Relaxed surfaces of K8Pb2O9 (P1)

Miller indices refer to the conventional cell with roughly a = 6.7 Å, b = 6.6 Å, c = 10.1 Å, alpha = 70.1°, beta = 76.6°, gamma = 67.0°. A slab's termination, or an adsorbate's site, needn't be the most stable one. Unless it was free, the lattice is the bulk crystal's, which may come from another functional.

A (101) slab (16 K, 18 O and 4 Pb atoms), relaxed in r2SCAN with the first 15 atoms held:
38
Lattice="6.5942 0 0 -0.788 10.6533 0 0 0 25.8389" pbc="T T F"
K 5.277 0.819 11.218
O 5.646 9.02 11.322
K 0.315 6.586 11.537
O 2.911 1.873 11.811
K 3.645 4.901 12.16
O 2.652 7.751 12.347
K 1.011 10.142 12.604
K 0.811 3.445 13.235
O 6.143 1.025 13.612
O 5.907 5.723 13.848
K 4.9 8.58 13.98
K 3.765 1.926 14.403
K 1.671 6.933 14.628
O 2.989 4.443 14.741
O 6.347 1.709 14.911
K 4.625 0.713 7.883
O 2.721 8.955 8.141
K 2.629 5.537 8.473
O 3.451 2.916 8.581
K 0.363 9.626 9.033
K 5.7 4.01 9.137
O 0.351 1.495 9.293
O 2.934 9.517 9.5
O 4.584 6.255 9.942
Pb 2.024 2.514 10.028
O 1.301 4.414 10.571
Pb 3.931 8.028 10.745
O 0.622 9.219 15.428
Pb 4.654 5.451 15.491
O 3.894 7.312 16.097
Pb 0.794 0.331 16.297
K 1.421 3.84 16.694
O 2.506 1.376 16.8
K 2.93 9.504 16.952
O 5.634 4.701 17.155
K 5.895 7.791 17.581
O 5.18 10.534 17.704
K 4.732 2.274 17.768

A (101) slab (32 K, 36 O and 8 Pb atoms), relaxed in r2SCAN with the first 30 atoms held:
76
Lattice="10.6824 0 0 0.9729 13.1526 0 0 0 26.4703" pbc="T T F"
O 1.563 1.258 11.32
O 2.05 7.834 11.32
Pb 5.493 4.923 11.39
Pb 5.98 11.499 11.39
K 8.885 4.11 11.85
K 9.371 10.686 11.85
O 6.354 3.137 11.954
O 6.84 9.714 11.954
K 3.833 2.057 12.168
K 4.319 8.633 12.168
O 10.11 6.392 12.442
O 10.596 12.968 12.442
K 2.393 5.437 12.791
K 2.88 12.013 12.791
O 5.309 6.217 12.978
O 5.796 12.793 12.978
K 7.328 1.101 13.235
K 7.814 7.677 13.235
K 0.664 1.794 13.867
K 1.15 8.371 13.867
O 9.027 3.232 14.243
O 9.513 9.808 14.243
O 3.046 3.12 14.479
O 3.532 9.696 14.479
K 5.97 3.913 14.612
K 6.456 10.49 14.612
K 10.1 5.536 15.034
K 10.586 12.112 15.034
K 4.079 0.68 15.26
K 4.565 7.256 15.26
K 9.559 11.215 8.425
K 5.862 9.923 8.541
O 6.959 12.343 8.499
K 8.835 4.593 8.57
O 5.758 6.967 9.068
O 10.992 5.753 9.232
K 3.141 6.411 9.176
O 0.983 12.417 9.21
K 3.512 13.14 9.16
O 6.542 5.819 9.595
K 6.872 1.456 9.797
O 7.489 11.924 9.816
O 9.374 2.367 9.885
K 1.351 3.508 9.929
O 10.051 8.997 9.877
K 1.838 10.094 9.972
K 7.717 7.981 10.226
O 4.29 10.969 10.306
O 3.673 4.358 10.595
Pb 10.326 0.677 10.702
Pb 10.865 7.227 10.689
O 2.003 6.113 15.316
O 2.446 12.722 15.284
O 6.569 1.278 15.648
O 9.613 2.926 15.561
O 10.167 9.583 15.553
O 6.944 8.121 15.788
Pb 2.919 4.401 16.132
Pb 3.268 10.975 16.119
O 4.837 5.079 16.678
O 5.194 11.544 16.688
Pb 8.653 8.612 16.84
Pb 8.107 1.913 16.875
K 0.853 1.342 17.298
O 9.601 6.867 17.263
O 9.098 0.175 17.391
K 1.436 7.482 17.501
K 7.287 5.572 17.579
O 2.395 3.273 17.75
O 2.435 9.936 17.693
K 7.393 12.411 17.651
K 5.514 9.471 18.14
O 8.2 10.045 18.227
O 7.362 3.135 18.301
K 10.749 11.043 18.338
K 4.827 3.307 18.642

A (10-1) slab (24 K, 27 O and 6 Pb atoms), relaxed in r2SCAN with the first 19 atoms held:
57
Lattice="6.5942 0 0 0.508 11.9287 0 0 0 29.4052" pbc="T T F"
K 3.645 0.242 12.652
K 4.956 5.766 12.753
O 4.547 2.969 13
O 3.497 9.625 13.277
K 1.84 7.571 13.41
K 0.315 1.494 13.941
O 6.415 10.959 14.086
Pb 5.17 9.334 14.501
O 2.705 5.465 14.566
O 6.068 7.455 14.613
Pb 3.928 2.79 14.947
O 2.652 1.224 15.335
K 2.179 10.735 15.508
O 2.91 4.553 15.716
K 0.328 5.106 15.71
O 5.646 2.674 16.081
O 4.436 9.496 16.454
K 3.968 6.788 16.627
K 4.9 0.065 16.753
K 1.206 3.892 7.86
O 2.011 6.702 8.047
K 2.113 9.42 8.175
O 0.402 1.459 8.398
K 5.719 11.601 8.52
K 4.225 5.313 9.02
O 3.218 2.89 9.358
Pb 2.026 1.187 9.648
O 3.428 11.22 9.647
O 6.594 9.495 9.654
Pb 1.272 6.605 9.956
O 6.54 5.069 10.294
K 5.617 2.626 10.619
O 0.382 8.498 10.665
K 4.335 8.912 10.871
O 2.955 6.47 11.155
O 1.284 1.334 11.594
K 1.32 10.625 11.844
K 2.252 3.868 11.895
K 0.986 1.906 17.609
K 6.846 8.381 17.552
O 1.136 11.125 17.886
O 6.187 5.808 18.119
K 4.429 3.791 18.269
K 3.539 9.602 18.891
O 2.565 7.069 19.009
O 5.279 1.673 19.37
O 2.023 3.532 19.421
Pb 1.254 5.481 19.378
Pb 0.531 10.916 19.859
O 5.967 9.213 20
K 4.883 6.873 20.329
O 5.594 0.816 20.529
K 3.027 1.101 20.579
O 2.238 10.746 20.973
K 6.659 3.09 21.255
O 0.411 5.702 21.265
K 1.377 8.162 21.538

A (001) slab (16 K, 18 O and 4 Pb atoms), relaxed in r2SCAN with the first 19 atoms held:
38
Lattice="6.5942 0 0 2.6491 6.1853 0 0 0 33.4812" pbc="T T F"
K 3.645 3.987 12.193
O 5.907 5.863 12.264
Pb 2.012 1.007 13.289
O 2.989 6.048 13.813
K 7.405 4.249 13.984
O 2.911 2.252 14.699
K 5.277 1.233 15.349
K 3.765 4.563 15.874
O 6.143 3.441 16.295
O 6.347 4.909 16.305
K 1.799 1.827 17.176
O 6.434 0.168 17.561
Pb 7.366 5.39 18.168
O 3.44 0.474 19.163
K 5.688 2.305 19.202
O 7.984 3.746 19.227
K 3.753 5.395 19.809
K 2.459 2.1 20.96
O 4.716 3.609 21.354
K 5.122 0.557 8.005
O 5.679 5.375 8.313
Pb 3.969 4.225 8.538
O 4.577 2.594 9.735
O 2.713 5.419 9.749
K 2.25 1.098 9.935
K 6.887 4.174 10.376
K 5.61 0.904 11.557
O 1.241 2.443 11.986
O 6.668 0.824 21.61
K 7.178 5.163 21.596
Pb 5.52 2.208 22.686
K 4.348 5.494 23.221
O 3.867 1.104 23.378
O 6.712 3.499 23.797
K 2.112 2.346 24.945
K 7.241 5.588 25.238
O 3.138 4.787 25.481
O 3.314 6.127 25.585

A (110) slab (16 K, 18 O and 4 Pb atoms), relaxed in r2SCAN with the first 16 atoms held:
38
Lattice="7.3363 0 0 -0.8669 10.0349 0 0 0 25.672" pbc="T T F"
K 5.825 7.594 11.159
O 4.052 5.495 11.332
O 0.655 5.845 11.393
O 3.012 8.508 11.56
K 6.077 4.1 12.013
K 2.431 3.521 12.198
O 0.228 1.802 12.287
K 0.881 9.625 12.686
K 5.368 0.263 12.986
O 6.17 8.418 13.844
K 4.08 6.707 13.893
O 3.144 1.149 14.149
K 0.449 6.125 14.134
O 5.886 4.426 14.721
O 2.411 4.497 14.727
K 0.573 2.335 14.804
K 0.715 8.449 7.9
O 2.239 6.533 8.65
K 0.461 4.666 8.902
K 3.973 4.179 8.983
O 5.863 9.096 8.992
O 2.146 2.471 9.549
O 6.018 2.621 9.5
K 4.408 0.372 9.552
O -0.382 9.563 9.885
Pb 0.367 1.673 10.221
Pb 2.449 6.706 10.718
O 4.231 1.466 15.104
Pb 4.129 3.625 15.464
Pb 6.145 8.617 15.927
K 1.967 9.574 16.311
O 0.415 7.39 16.521
O 0.184 0.47 16.573
O 4.325 7.791 16.556
K 2.499 6.054 17.166
K 6.014 5.663 17.387
O 4.255 3.747 17.516
K 5.452 1.378 17.686
